ZrAl2Ga (P4/mmm)

This crystal was built from ZrZn2Ga (P4/mmm; itself a constructed crystal) by replacing Zn by Al.

Our DFT code relaxed the cell in r2SCAN, with our DFT code's soft PAW datasets, plane waves to 500 eV, Gaussian smearing of 0.1 eV. A copy was also relaxed with PBEsol (our DFT code).

Computing times, on virtual CPUs of a shared AMD EPYC server
Method | k-points | One run
r2SCAN (our DFT code) | 10×10×10 | 36 s on 1 CPU
PBEsol (our DFT code) | 10×10×10 | 16 s on 1 CPU
TPSS (VASP) | 10×10×10 | not given
HSE06 (our DFT code) | 8×8×8 | 41 s on 2 CPUs
HSE12s (our DFT code) | 8×8×8 | 44 s on 2 CPUs
RPA@r2SCAN (VASP) | n/a | not given
One run is the wall time to compute the 4-atom cell from scratch, at fixed geometry with those k-points, plus any analysis of its bands, orbitals and charges, which differs between methods. The RPA's time for a cell covers about twenty starts of its program, on the primitive cell and several k-meshes, which count as one run.

The plasma energy is the unscreened one, from the bands' slopes on the Fermi surface, which was sampled on a fine grid of its own, and not on the k-mesh. It is not the plasmon's energy, which is shifted by transitions between bands. Among metals that have been measured, Drude fits to optical data mostly come within 10% of such values for simple and noble metals. They are up to about 40% lower for transition metals and their compounds, and lower still for strongly correlated ones. The mean over directions is a root mean square. The resistivity is only the part that phonons cause in a perfect, ordered crystal, by the Boltzmann equation with harmonic phonons and no thermal expansion. In tests, half of 74 compounds measured 1.1 to 2 times r2SCAN's value, or 1.2 to 2.1 times PBEsol's, in part from their defects. A quarter measured more, carbides often several times as much, and a few about a third less than was computed. The mean over directions is the inverse of the mean conductivity, and is near a polycrystal's value.

The crystal is tetragonal (P4/mmm). Its primitive cell in fractional coordinates:
a, b, c = 4.076, 4.076, 4.08 Å; α, β, γ = 90°, 90°, 90°
Al 0 0.5 0.5
Al 0.5 0 0.5
Ga 0.5 0.5 0
Zr 0 0 0

Method | Formation energy (eV/atom) | Volume per atom (Å³) | Resistivity from phonons at 300 K (mean over directions), in μΩ cm | Drude plasma energy (mean over directions), in eV
r2SCAN | −0.496 | 16.94 | 13.3 | 6.93
PBEsol | −0.491 | 16.74 | 11.8 | 6.89

It has no band gap in r2SCAN. It has none in HSE06 or HSE12s either.

At 0 K, r2SCAN finds no imaginary vibration in a supercell of 108 atoms. The RPA's numerical error is about 5 meV per atom in a crystal with a clear gap and 15 in one without, or at times three times that, so it doesn't resolve smaller differences. In RPA@r2SCAN (VASP), at the r2SCAN geometry, this crystal's formation energy from the elements is −0.495 eV/atom.